Relaxed point defects in TiSi5N8 (P-6)

Each is one defect in a periodic cell, named by the atoms that it adds and removes. Nearby atoms may have rearranged, and its site needn't be the most stable one. Unless it was free, the lattice is the bulk crystal's, which may come from another functional.

One N vacancy (N71Si45Ti9, charge +1), loosely relaxed in r2SCAN:
125
Lattice="0 0 8.7163 13.3422 0 0 6.6711 11.5546 0" pbc="T T T"
Si 6.015 2.257 0.004
N 8.936 2.446 0.01
N 4.32 2.595 0.011
Si 8.382 4.082 0.004
Si 5.618 5.22 0.004
N 6.758 6.518 0.01
N 2.367 1.195 1.449
N 6.522 8.909 1.448
N 8.786 0.002 1.451
N 6.393 1.374 1.451
N 11.126 1.454 1.451
Si 9.398 1.613 1.451
Si 3.368 2.612 1.451
Si 13.92 3.643 1.451
N 2.278 3.947 1.451
N 8.957 4.852 1.451
N 13.155 5.216 1.451
N 4.663 5.333 1.451
Si 16.279 5.55 1.451
Si 10.008 6.239 1.451
Si 7.249 7.334 1.45
N 8.95 7.61 1.451
N 15.59 8.786 1.451
N 11.282 9.111 1.451
Si 9.537 9.234 1.451
Si 16.57 10.235 1.451
Si 13.741 11.325 1.451
Si 6.014 2.257 2.898
N 8.936 2.446 2.891
N 4.32 2.595 2.891
N 13.5 2.767 2.911
N 6.671 3.853 2.904
Si 8.382 4.082 2.898
Si 5.618 5.22 2.898
Si 12.701 6.073 2.903
N 10.965 6.219 2.904
N 15.818 6.389 2.904
N 6.758 6.518 2.891
N 13.342 7.704 2.904
Si 15.076 7.965 2.903
Si 12.251 9.075 2.903
N 8.989 10.038 2.911
N 17.539 10.309 2.911
N 13.245 10.505 2.904
Ti 1.691 0.34 2.974
Ti 12.205 1.296 2.975
Ti 6.119 9.923 2.971
N 6.672 11.553 4.29
N 8.777 0.017 4.356
N 2.533 1.163 4.391
N 6.389 1.378 4.354
Si 9.347 1.643 4.36
N 11.068 1.615 4.39
Si 3.418 2.64 4.36
Si 13.938 3.653 4.356
N 2.296 3.948 4.356
N 8.955 4.847 4.353
N 13.162 5.22 4.357
N 4.669 5.335 4.353
Si 16.285 5.556 4.355
Si 10.011 6.231 4.356
Si 7.248 7.277 4.359
N 8.941 7.595 4.356
N 6.41 8.781 4.389
N 15.584 8.791 4.357
N 11.281 9.103 4.358
Si 9.537 9.214 4.356
Si 16.552 10.246 4.357
Si 13.732 11.327 4.356
Ti 1.648 0.311 5.813
Ti 12.251 1.275 5.808
Si 6.031 2.26 5.809
N 8.882 2.446 5.809
N 4.347 2.642 5.808
N 13.526 2.757 5.808
N 6.671 3.853 5.809
Si 8.371 4.096 5.809
Si 5.612 5.204 5.809
Si 12.702 6.074 5.809
N 10.965 6.215 5.81
N 15.821 6.391 5.809
N 6.785 6.471 5.808
N 13.342 7.704 5.81
Si 15.074 7.965 5.809
Si 12.251 9.075 5.81
Ti 6.114 9.974 5.811
N 8.967 10.019 5.808
N 17.535 10.337 5.808
N 13.242 10.508 5.81
N 2.536 1.164 7.227
N 11.07 1.616 7.227
N 6.41 8.779 7.227
N 8.778 0.017 7.262
N 13.341 0.002 7.312
N 6.389 1.378 7.265
Si 9.348 1.643 7.258
Si 3.419 2.641 7.258
Si 13.938 3.653 7.261
N 2.296 3.947 7.262
N 8.955 4.846 7.265
N 13.162 5.219 7.261
N 4.67 5.335 7.264
Si 16.285 5.556 7.263
Si 10.01 6.231 7.263
Si 7.248 7.275 7.257
N 8.941 7.596 7.262
N 15.584 8.792 7.261
N 11.28 9.104 7.261
Si 9.536 9.215 7.261
Si 16.554 10.246 7.261
Si 13.732 11.327 7.263
Ti 1.689 0.341 8.645
Ti 12.204 1.295 8.647
Ti 6.12 9.924 8.644
N 13.501 2.765 8.707
N 6.671 3.853 8.714
Si 12.701 6.074 8.715
N 10.965 6.219 8.714
N 15.818 6.389 8.714
N 13.343 7.705 8.715
Si 15.076 7.965 8.715
Si 12.251 9.076 8.715
N 8.987 10.038 8.707
N 17.541 10.311 8.707
N 13.245 10.506 8.714

One N vacancy (N71Si45Ti9, charge -1), loosely relaxed in r2SCAN:
125
Lattice="0 0 8.7163 13.3422 0 0 6.6711 11.5546 0" pbc="T T T"
Si 6.004 2.26 0.003
N 8.921 2.436 0.01
N 4.319 2.613 0.009
Si 8.384 4.072 0.003
Si 5.626 5.227 0.002
Si 12.704 6.072 0
N 6.773 6.51 0.008
N 13.343 7.705 0.002
Si 15.076 7.968 -0.001
Si 12.248 9.075 -0.001
N 13.238 10.509 -0.001
N 2.388 1.18 1.45
Si 7.235 7.351 1.449
N 6.497 8.897 1.448
N 8.784 0.007 1.451
N 6.38 1.374 1.451
N 11.127 1.483 1.452
Si 9.42 1.617 1.452
Si 3.36 2.591 1.451
Si 13.923 3.634 1.452
N 2.284 3.947 1.451
N 8.964 4.84 1.451
N 13.163 5.222 1.451
N 4.67 5.345 1.45
Si 16.282 5.544 1.45
Si 10.002 6.239 1.451
N 8.947 7.606 1.45
N 15.582 8.791 1.45
N 11.282 9.102 1.451
Si 9.527 9.237 1.451
Si 16.577 10.243 1.45
Si 13.744 11.33 1.451
Si 6.004 2.26 2.899
N 8.922 2.436 2.893
N 4.319 2.613 2.892
N 13.506 2.772 2.911
N 6.672 3.853 2.905
Si 8.385 4.072 2.9
Si 5.626 5.227 2.899
Si 12.704 6.071 2.902
N 10.967 6.211 2.902
N 15.824 6.394 2.902
N 6.774 6.51 2.891
N 13.343 7.704 2.9
Si 15.076 7.968 2.902
Si 12.248 9.074 2.902
N 8.99 10.029 2.91
N 17.53 10.311 2.91
N 13.238 10.508 2.903
Ti 1.635 0.337 2.964
Ti 12.233 1.251 2.968
Ti 6.141 9.972 2.963
N 8.764 0.014 4.355
N 2.491 1.197 4.382
N 6.373 1.376 4.354
Si 9.368 1.634 4.36
N 11.061 1.563 4.385
Si 3.4 2.627 4.359
Si 13.941 3.647 4.356
N 2.301 3.961 4.355
N 8.965 4.833 4.354
N 13.17 5.228 4.355
N 4.676 5.35 4.353
Si 16.29 5.559 4.356
Si 10.01 6.226 4.356
Si 7.245 7.297 4.358
N 8.95 7.585 4.355
N 6.454 8.796 4.381
N 15.573 8.793 4.355
N 11.284 9.092 4.355
Si 9.53 9.215 4.356
Si 16.557 10.252 4.357
Si 13.728 11.33 4.356
N 20.01 11.553 4.372
Ti 1.614 0.303 5.811
Ti 12.273 1.249 5.814
Si 6.016 2.263 5.809
N 8.877 2.435 5.81
N 4.34 2.652 5.808
N 13.516 2.787 5.809
N 6.672 3.853 5.809
Si 8.376 4.081 5.809
Si 5.622 5.215 5.808
Si 12.707 6.071 5.809
N 10.97 6.204 5.81
N 15.829 6.401 5.809
N 6.797 6.472 5.808
N 13.343 7.705 5.809
Si 15.075 7.971 5.809
Si 12.246 9.072 5.809
Ti 6.125 10.006 5.802
N 8.997 10.012 5.808
N 17.514 10.315 5.809
N 13.23 10.51 5.809
N 0.002 0.004 7.245
N 2.496 1.195 7.235
N 11.061 1.567 7.238
N 6.46 8.8 7.234
N 8.764 0.014 7.263
N 6.373 1.377 7.264
Si 9.368 1.634 7.26
Si 3.401 2.627 7.259
Si 13.94 3.647 7.261
N 2.3 3.961 7.263
N 8.966 4.832 7.264
N 13.17 5.228 7.263
N 4.676 5.35 7.263
Si 16.29 5.558 7.262
Si 10.01 6.225 7.262
Si 7.245 7.299 7.258
N 8.951 7.585 7.263
N 15.574 8.794 7.263
N 11.284 9.093 7.263
Si 9.53 9.216 7.261
Si 16.558 10.252 7.261
Si 13.728 11.33 7.262
Ti 1.635 0.335 8.651
Ti 12.237 1.253 8.656
N 13.506 2.775 8.708
N 6.672 3.853 8.714
N 10.967 6.211 8.715
N 15.824 6.394 8.715
Ti 6.142 9.972 8.651
N 8.991 10.029 8.708
N 17.532 10.312 8.707

One N vacancy (N71Si45Ti9, charge +2, atomic moments summing to 0.5 μB), loosely relaxed in r2SCAN:
125
Lattice="0 0 8.7163 13.3422 0 0 6.6711 11.5546 0" pbc="T T T"
Si 6.019 2.256 0.005
N 8.945 2.45 0.013
N 4.32 2.585 0.013
Si 8.381 4.087 0.005
Si 5.615 5.217 0.005
N 6.75 6.523 0.013
N 8.791 -0.001 1.451
N 2.344 1.197 1.45
N 6.4 1.374 1.451
N 11.135 1.435 1.45
Si 9.395 1.61 1.451
Si 3.367 2.615 1.451
Si 13.917 3.655 1.45
N 15.616 3.945 1.451
N 8.953 4.857 1.451
N 13.15 5.219 1.451
N 4.661 5.327 1.451
Si 16.278 5.55 1.451
Si 10.008 6.24 1.451
Si 7.252 7.334 1.45
N 8.949 7.616 1.451
N 15.59 8.781 1.451
N 6.534 8.928 1.451
N 11.286 9.114 1.451
Si 9.548 9.232 1.45
Si 16.562 10.227 1.451
Si 13.741 11.324 1.451
Si 6.019 2.255 2.897
N 8.945 2.451 2.889
N 4.319 2.585 2.888
N 13.498 2.768 2.911
N 6.671 3.853 2.904
Si 8.38 4.087 2.897
Si 5.615 5.216 2.897
Si 12.698 6.076 2.904
N 10.964 6.221 2.904
N 15.816 6.386 2.904
N 6.749 6.523 2.888
N 13.342 7.704 2.905
Si 15.075 7.961 2.904
Si 12.254 9.076 2.904
N 8.99 10.038 2.911
N 17.539 10.307 2.911
N 13.248 10.505 2.904
Ti 1.73 0.337 2.995
Ti 12.186 1.333 2.995
Ti 6.097 9.891 2.996
N 13.341 0.002 4.259
N 8.779 0.017 4.357
N 2.549 1.165 4.4
N 6.395 1.379 4.352
Si 9.327 1.646 4.36
N 11.061 1.628 4.401
Si 3.432 2.657 4.36
Si 13.941 3.659 4.357
N 2.296 3.947 4.356
N 8.95 4.851 4.353
N 13.159 5.217 4.358
N 4.667 5.329 4.352
Si 16.285 5.559 4.355
Si 10.013 6.229 4.355
Si 7.255 7.257 4.36
N 8.94 7.596 4.356
N 6.404 8.767 4.4
N 15.588 8.79 4.358
N 11.28 9.107 4.358
Si 9.54 9.21 4.357
Si 16.547 10.245 4.358
Si 13.73 11.325 4.355
Ti 1.658 0.311 5.807
Ti 12.245 1.283 5.811
Si 6.039 2.258 5.809
N 8.88 2.452 5.809
N 4.353 2.641 5.809
N 13.533 2.744 5.809
N 6.671 3.852 5.809
Si 8.368 4.103 5.809
Si 5.607 5.197 5.809
Si 12.7 6.076 5.809
N 10.964 6.216 5.809
N 15.82 6.39 5.809
N 6.781 6.467 5.809
N 13.342 7.704 5.81
Si 15.074 7.963 5.809
Si 12.253 9.075 5.809
Ti 6.111 9.966 5.808
N 8.952 10.019 5.809
N 17.543 10.35 5.809
N 13.243 10.507 5.809
N 2.549 1.164 7.216
N 11.06 1.628 7.218
N 6.404 8.767 7.216
N 8.778 0.017 7.262
N 6.395 1.38 7.265
Si 9.326 1.646 7.258
Si 3.432 2.657 7.258
Si 13.941 3.659 7.26
N 2.296 3.946 7.262
N 8.951 4.851 7.266
N 13.159 5.216 7.26
N 4.668 5.329 7.265
Si 16.285 5.559 7.263
Si 10.013 6.229 7.263
Si 7.255 7.257 7.258
N 8.94 7.596 7.262
N 15.588 8.79 7.26
N 11.28 9.108 7.26
Si 9.54 9.21 7.26
Si 16.547 10.245 7.26
Si 13.73 11.325 7.263
N 0.001 0.001 7.351
Ti 1.729 0.338 8.623
Ti 12.186 1.331 8.623
Ti 6.098 9.89 8.624
N 13.498 2.767 8.706
N 6.671 3.853 8.714
Si 12.698 6.076 8.714
N 10.964 6.222 8.715
N 15.816 6.386 8.714
N 13.343 7.704 8.713
Si 15.075 7.962 8.714
Si 12.254 9.076 8.714
N 8.989 10.039 8.706
N 17.54 10.308 8.707
N 13.248 10.505 8.715

One Ti vacancy (N72Si45Ti8, charge -4), loosely relaxed in r2SCAN:
125
Lattice="0 0 8.7163 13.3422 0 0 6.6711 11.5546 0" pbc="T T T"
Si 6.002 2.252 -0.001
N 8.86 2.406 0
N 4.32 2.618 -0.001
N 6.664 3.849 -0.001
Si 8.384 4.044 -0.001
Si 12.702 6.078 -0.001
N 10.962 6.196 -0.001
N 13.345 7.705 -0.001
Si 15.074 7.978 -0.001
Si 12.247 9.071 -0.001
N 8.971 10.02 -0.001
N 13.237 10.505 -0.001
N 2.381 1.242 1.423
Si 9.429 1.618 1.447
N 13.181 5.239 1.439
Si 7.247 7.334 1.449
N 6.436 8.816 1.43
N 11.295 9.075 1.449
Si 9.518 9.248 1.402
Si 16.583 10.24 1.441
N 15.447 11.552 1.447
N 6.361 1.362 1.452
N 11.077 1.613 1.49
Si 3.368 2.614 1.452
Si 13.958 3.647 1.451
N 2.33 3.996 1.475
N 8.965 4.813 1.453
N 4.695 5.37 1.451
Si 16.309 5.572 1.454
Si 9.996 6.22 1.454
N 8.956 7.583 1.463
N 15.552 8.795 1.456
Si 13.749 11.325 1.451
N 6.721 11.459 1.565
Ti 12.196 1.299 2.776
Ti 1.642 0.276 2.87
Si 6 2.248 2.905
N 8.866 2.403 2.911
N 4.32 2.614 2.903
N 13.506 2.836 2.899
N 6.664 3.843 2.905
Si 8.383 4.04 2.905
Si 5.639 5.226 2.904
Si 12.712 6.061 2.9
N 10.972 6.181 2.903
N 15.846 6.413 2.91
N 6.808 6.481 2.899
N 13.345 7.694 2.901
Si 15.072 7.973 2.905
Si 12.25 9.063 2.897
Ti 6.142 9.975 2.914
N 9.061 10 2.904
N 17.513 10.262 2.905
N 13.235 10.503 2.904
N 8.769 0 4.358
N 2.464 1.163 4.357
N 6.354 1.358 4.358
N 11.108 1.509 4.357
Si 9.431 1.615 4.358
Si 3.367 2.588 4.357
Si 13.931 3.636 4.357
N 2.305 3.958 4.357
N 8.966 4.812 4.358
N 13.188 5.246 4.357
N 4.687 5.354 4.357
Si 16.294 5.547 4.357
Si 10.012 6.205 4.358
Si 7.261 7.301 4.357
N 8.969 7.571 4.357
N 6.448 8.771 4.357
N 15.553 8.797 4.357
N 11.308 9.065 4.358
Si 9.555 9.208 4.358
Si 16.57 10.244 4.357
Si 13.742 11.324 4.358
N 6.754 11.42 4.357
Ti 1.642 0.276 5.844
Si 6 2.248 5.81
N 8.865 2.403 5.804
N 4.32 2.613 5.811
N 13.506 2.836 5.815
N 6.664 3.843 5.81
Si 8.383 4.04 5.81
Si 5.639 5.226 5.811
Si 12.712 6.061 5.815
N 10.972 6.181 5.812
N 15.846 6.413 5.805
N 6.808 6.481 5.815
N 13.345 7.694 5.814
Si 15.072 7.973 5.81
Si 12.25 9.063 5.819
Ti 6.142 9.975 5.801
N 9.062 10.001 5.811
N 17.512 10.263 5.81
N 13.235 10.502 5.811
Ti 12.196 1.3 5.94
N 6.72 11.458 7.148
N 11.077 1.613 7.225
N 2.329 3.996 7.24
N 2.381 1.242 7.291
N 6.361 1.362 7.263
Si 9.428 1.619 7.268
Si 3.368 2.614 7.262
Si 13.958 3.647 7.263
N 8.965 4.813 7.262
N 13.181 5.239 7.276
N 4.695 5.37 7.263
Si 16.309 5.572 7.26
Si 9.996 6.22 7.261
Si 7.247 7.334 7.266
N 8.956 7.583 7.252
N 6.436 8.816 7.284
N 15.552 8.795 7.258
N 11.295 9.074 7.267
Si 9.518 9.248 7.313
Si 16.583 10.24 7.274
Si 13.748 11.325 7.264
N 15.447 11.552 7.268
Ti 1.087 0.915 8.715
N 13.685 2.777 8.715
Si 5.643 5.235 8.715
N 15.85 6.418 8.715
N 6.805 6.491 8.715
Ti 6.173 10.081 8.715
N 17.519 10.213 8.715

One Ti vacancy (N72Si45Ti8, charge -3, atomic moments summing to 0.7 μB), loosely relaxed in r2SCAN:
125
Lattice="0 0 8.7163 13.3422 0 0 6.6711 11.5546 0" pbc="T T T"
Ti 1.103 0.909 -0.001
Si 6.007 2.253 -0.001
N 8.857 2.413 0
N 6.665 3.851 0
Si 8.38 4.058 0
Si 5.64 5.234 -0.001
Si 12.698 6.074 -0.001
N 10.96 6.203 -0.001
N 15.849 6.411 -0.001
N 13.341 7.701 -0.001
Si 15.069 7.97 -0.001
Si 12.24 9.068 -0.001
N 8.948 10.03 -0.001
Ti 6.169 10.079 -0.001
N 13.234 10.502 -0.001
N 2.386 1.239 1.424
Si 9.407 1.609 1.431
N 11.084 1.604 1.436
Si 13.961 3.646 1.446
N 13.177 5.23 1.44
Si 7.244 7.335 1.449
N 6.433 8.824 1.431
N 11.286 9.082 1.449
Si 9.51 9.255 1.401
Si 16.577 10.226 1.44
N 15.446 11.547 1.445
N 6.373 1.364 1.453
Si 3.375 2.614 1.452
N 2.329 3.989 1.477
N 8.967 4.819 1.452
N 4.696 5.36 1.453
Si 16.31 5.569 1.456
Si 9.996 6.23 1.453
N 8.951 7.59 1.462
N 15.549 8.789 1.456
Si 13.742 11.32 1.45
N 6.696 11.486 1.574
Ti 12.225 1.293 2.793
Ti 1.653 0.282 2.871
Si 6.004 2.247 2.905
N 8.917 2.41 2.904
N 4.325 2.608 2.904
N 13.504 2.821 2.899
N 6.679 3.837 2.905
Si 8.395 4.048 2.903
Si 5.644 5.22 2.904
Si 12.707 6.059 2.899
N 10.97 6.186 2.902
N 15.845 6.408 2.911
N 6.801 6.487 2.901
N 13.34 7.692 2.901
Si 15.067 7.967 2.905
Si 12.245 9.062 2.897
Ti 6.13 9.974 2.909
N 9.047 10.007 2.905
N 17.508 10.26 2.905
N 13.235 10.501 2.905
N 8.776 -0.001 4.358
N 2.467 1.163 4.357
N 6.373 1.363 4.358
N 11.123 1.515 4.358
Si 9.436 1.606 4.358
Si 3.374 2.59 4.357
Si 13.934 3.64 4.357
N 2.304 3.954 4.357
N 8.972 4.814 4.358
N 13.182 5.237 4.357
N 4.69 5.34 4.358
Si 16.298 5.545 4.357
Si 10.013 6.212 4.358
Si 7.26 7.306 4.357
N 8.966 7.576 4.357
N 6.463 8.793 4.357
N 15.548 8.792 4.357
N 11.302 9.072 4.358
Si 9.551 9.211 4.358
Si 16.564 10.23 4.357
Si 13.743 11.321 4.358
N 6.716 11.48 4.357
Ti 1.653 0.283 5.843
Si 6.004 2.247 5.811
N 8.917 2.41 5.812
N 4.325 2.607 5.811
N 13.504 2.821 5.815
N 6.679 3.837 5.811
Si 8.395 4.048 5.812
Si 5.644 5.22 5.811
Si 12.707 6.059 5.815
N 10.97 6.186 5.813
N 15.845 6.408 5.804
N 6.801 6.487 5.813
N 13.34 7.692 5.814
Si 15.067 7.967 5.81
Si 12.245 9.062 5.818
Ti 6.129 9.974 5.806
N 9.048 10.007 5.81
N 17.507 10.26 5.81
N 13.235 10.501 5.811
Ti 12.227 1.293 5.919
N 6.695 11.486 7.14
N 2.329 3.989 7.237
N 2.386 1.239 7.29
N 6.374 1.364 7.263
Si 9.406 1.609 7.285
N 11.083 1.606 7.277
Si 3.374 2.614 7.262
Si 13.961 3.646 7.267
N 8.967 4.819 7.264
N 13.177 5.23 7.275
N 4.696 5.36 7.261
Si 16.31 5.569 7.259
Si 9.996 6.23 7.262
Si 7.244 7.335 7.266
N 8.951 7.59 7.253
N 6.433 8.825 7.283
N 15.549 8.789 7.259
N 11.286 9.081 7.266
Si 9.51 9.255 7.314
Si 16.577 10.225 7.275
Si 13.742 11.32 7.265
N 15.446 11.547 7.271
N 4.323 2.611 8.715
N 13.687 2.767 8.715
N 6.798 6.497 8.715
N 17.518 10.212 8.715

One Si vacancy (N72Si44Ti9, charge -4), loosely relaxed in r2SCAN:
125
Lattice="0 0 8.7163 13.3422 0 0 6.6711 11.5546 0" pbc="T T T"
Ti 12.246 1.265 -0.001
Si 8.385 4.075 -0.001
Si 5.625 5.238 0.011
Si 15.05 7.959 0
Si 12.24 9.076 0.001
N 13.227 10.524 0.003
Si 12.708 6.049 0.058
N 8.789 0.014 1.452
N 2.537 1.167 1.451
N 6.399 1.382 1.452
Si 9.408 1.643 1.452
N 11.082 1.689 1.451
Si 3.368 2.692 1.451
N 2.377 3.968 1.452
N 8.97 4.839 1.452
N 13.14 5.329 1.452
N 4.71 5.439 1.452
Si 16.243 5.498 1.452
Si 10.022 6.248 1.452
Si 7.26 7.306 1.452
N 8.953 7.617 1.452
N 6.445 8.8 1.452
N 15.549 8.803 1.452
N 11.263 9.134 1.452
Si 9.491 9.277 1.451
Si 16.568 10.232 1.452
Si 13.748 11.338 1.452
N 19.979 11.516 1.451
Si 12.708 6.049 2.846
Ti 1.571 0.495 2.904
Ti 12.243 1.263 2.905
Si 6.016 2.26 2.905
N 8.881 2.427 2.913
N 4.35 2.596 2.914
N 6.674 3.857 2.906
Si 8.385 4.075 2.905
Si 5.625 5.237 2.892
N 10.945 6.243 2.921
N 15.845 6.424 2.911
N 6.819 6.484 2.909
N 13.327 7.732 2.942
Si 15.05 7.958 2.904
Si 12.241 9.076 2.903
Ti 6.165 9.976 2.913
N 8.937 10.056 2.91
N 17.524 10.281 2.908
N 13.227 10.524 2.901
N 13.612 2.407 3.123
Si 13.959 3.603 4.289
N 13.157 5.191 4.329
Si 16.283 5.554 4.343
Si 9.512 9.244 4.336
N 8.771 0 4.357
N 2.515 1.166 4.388
N 6.387 1.372 4.363
Si 9.386 1.622 4.362
N 11.07 1.575 4.396
Si 3.404 2.626 4.352
N 2.317 3.956 4.362
N 8.965 4.835 4.362
N 4.684 5.361 4.355
Si 10.007 6.24 4.359
Si 7.249 7.307 4.361
N 8.946 7.604 4.368
N 6.425 8.789 4.356
N 15.546 8.792 4.36
N 11.27 9.117 4.354
Si 16.552 10.223 4.353
Si 13.734 11.324 4.358
N 6.658 11.472 4.418
Ti 1.632 0.281 5.809
Ti 12.286 1.37 5.811
Si 6.018 2.26 5.81
N 8.873 2.424 5.81
N 4.345 2.637 5.81
N 13.537 2.837 5.809
N 6.674 3.854 5.81
Si 8.383 4.071 5.81
Si 5.621 5.221 5.81
Si 12.71 6.002 5.81
N 10.964 6.204 5.81
N 15.835 6.399 5.81
N 6.797 6.481 5.81
N 13.323 7.67 5.81
Si 15.054 7.954 5.81
Si 12.235 9.049 5.81
Ti 6.085 9.981 5.809
N 9.01 10.015 5.81
N 17.488 10.247 5.81
N 13.23 10.495 5.81
N 2.515 1.166 7.23
N 11.069 1.574 7.226
N 6.659 11.471 7.199
N 8.77 0 7.263
N 6.387 1.372 7.257
Si 9.386 1.622 7.259
Si 3.403 2.626 7.267
Si 13.959 3.602 7.329
N 2.316 3.956 7.257
N 8.965 4.835 7.259
N 13.157 5.19 7.291
N 4.684 5.361 7.265
Si 16.282 5.554 7.278
Si 10.007 6.24 7.261
Si 7.249 7.308 7.259
N 8.946 7.604 7.251
N 6.425 8.79 7.264
N 15.545 8.792 7.26
N 11.27 9.117 7.266
Si 9.512 9.244 7.284
Si 16.551 10.223 7.267
Si 13.733 11.324 7.262
N 13.612 2.408 8.496
Ti 1.57 0.495 8.714
Si 6.016 2.26 8.715
N 8.881 2.427 8.708
N 4.35 2.596 8.705
N 6.674 3.858 8.714
N 10.945 6.243 8.699
N 15.844 6.424 8.709
N 6.819 6.484 8.71
N 13.327 7.733 8.678
Ti 6.164 9.977 8.709
N 8.938 10.057 8.709
N 17.524 10.281 8.712

One Si vacancy (N72Si44Ti9, charge -3, atomic moments summing to 0.7 μB), loosely relaxed in r2SCAN:
125
Lattice="0 0 8.7163 13.3422 0 0 6.6711 11.5546 0" pbc="T T T"
Ti 12.247 1.275 0.002
Si 6.016 2.258 0.001
N 6.666 3.856 0
Si 8.382 4.076 0
N 6.798 6.486 -0.001
Si 12.235 9.074 0.001
N 13.226 10.519 0.004
Si 12.731 6.041 0.054
N 2.471 4.006 1.43
N 4.673 5.392 1.448
N 8.785 0.019 1.452
N 2.514 1.155 1.454
N 6.387 1.376 1.452
Si 9.404 1.645 1.452
N 11.083 1.687 1.453
Si 3.394 2.606 1.46
N 8.962 4.842 1.452
N 13.212 5.302 1.454
Si 16.245 5.613 1.453
Si 10.026 6.24 1.452
Si 7.257 7.307 1.451
N 8.953 7.605 1.452
N 6.443 8.802 1.452
N 15.55 8.81 1.452
N 11.26 9.128 1.452
Si 9.489 9.266 1.452
Si 16.569 10.243 1.452
Si 13.745 11.333 1.453
N 19.977 11.52 1.452
Ti 1.564 0.466 2.92
Ti 12.248 1.278 2.902
Si 6.021 2.254 2.908
N 8.878 2.429 2.911
N 4.346 2.601 2.916
N 6.668 3.855 2.904
Si 8.383 4.076 2.905
Si 5.618 5.226 2.901
Si 12.729 6.042 2.851
N 10.964 6.222 2.913
N 15.839 6.446 2.923
N 6.795 6.484 2.902
N 13.324 7.728 2.937
Si 15.041 7.987 2.908
Si 12.235 9.075 2.904
Ti 6.158 9.977 2.911
N 8.935 10.05 2.91
N 17.523 10.289 2.909
N 13.227 10.519 2.902
N 13.631 2.43 3.094
Si 13.952 3.596 4.295
N 2.313 3.958 4.339
N 13.17 5.192 4.332
Si 16.28 5.558 4.35
Si 9.51 9.235 4.337
N 8.769 0.007 4.358
N 2.517 1.161 4.386
N 6.378 1.368 4.364
Si 9.386 1.627 4.361
N 11.073 1.579 4.39
Si 3.399 2.622 4.36
N 8.962 4.835 4.36
N 4.676 5.357 4.356
Si 10.014 6.231 4.355
Si 7.246 7.304 4.357
N 8.946 7.593 4.36
N 6.428 8.792 4.355
N 15.547 8.803 4.362
N 11.267 9.111 4.355
Si 16.553 10.235 4.355
Si 13.733 11.321 4.359
N 6.664 11.481 4.415
Ti 1.632 0.275 5.81
Ti 12.278 1.36 5.811
Si 6.017 2.26 5.811
N 8.873 2.427 5.811
N 4.343 2.643 5.812
N 13.54 2.826 5.808
N 6.671 3.853 5.811
Si 8.382 4.073 5.811
Si 5.621 5.22 5.809
Si 12.715 6.007 5.811
N 10.969 6.194 5.81
N 15.828 6.405 5.808
N 6.792 6.482 5.809
N 13.324 7.673 5.81
Si 15.051 7.966 5.81
Si 12.232 9.05 5.811
Ti 6.091 9.976 5.81
N 9.003 10.007 5.81
N 17.495 10.261 5.81
N 13.226 10.496 5.811
N 2.517 1.161 7.235
N 11.071 1.578 7.23
N 6.664 11.48 7.204
N 8.766 0.007 7.264
N 6.373 1.37 7.261
Si 9.384 1.627 7.26
Si 3.396 2.624 7.261
Si 13.954 3.595 7.323
N 2.313 3.96 7.266
N 8.962 4.835 7.261
N 13.17 5.191 7.288
N 4.676 5.358 7.261
Si 16.279 5.56 7.266
Si 10.015 6.231 7.266
Si 7.247 7.305 7.26
N 8.948 7.593 7.26
N 6.428 8.792 7.265
N 15.546 8.803 7.257
N 11.267 9.11 7.266
Si 9.511 9.236 7.284
Si 16.552 10.236 7.265
Si 13.73 11.323 7.263
N 13.626 2.425 8.517
Ti 1.564 0.467 8.701
N 8.877 2.429 8.71
N 4.338 2.61 8.712
Si 5.62 5.231 8.714
N 10.965 6.221 8.708
N 15.841 6.446 8.696
N 13.325 7.727 8.684
Si 15.042 7.986 8.711
Ti 6.158 9.977 8.709
N 8.936 10.051 8.711
N 17.523 10.288 8.711
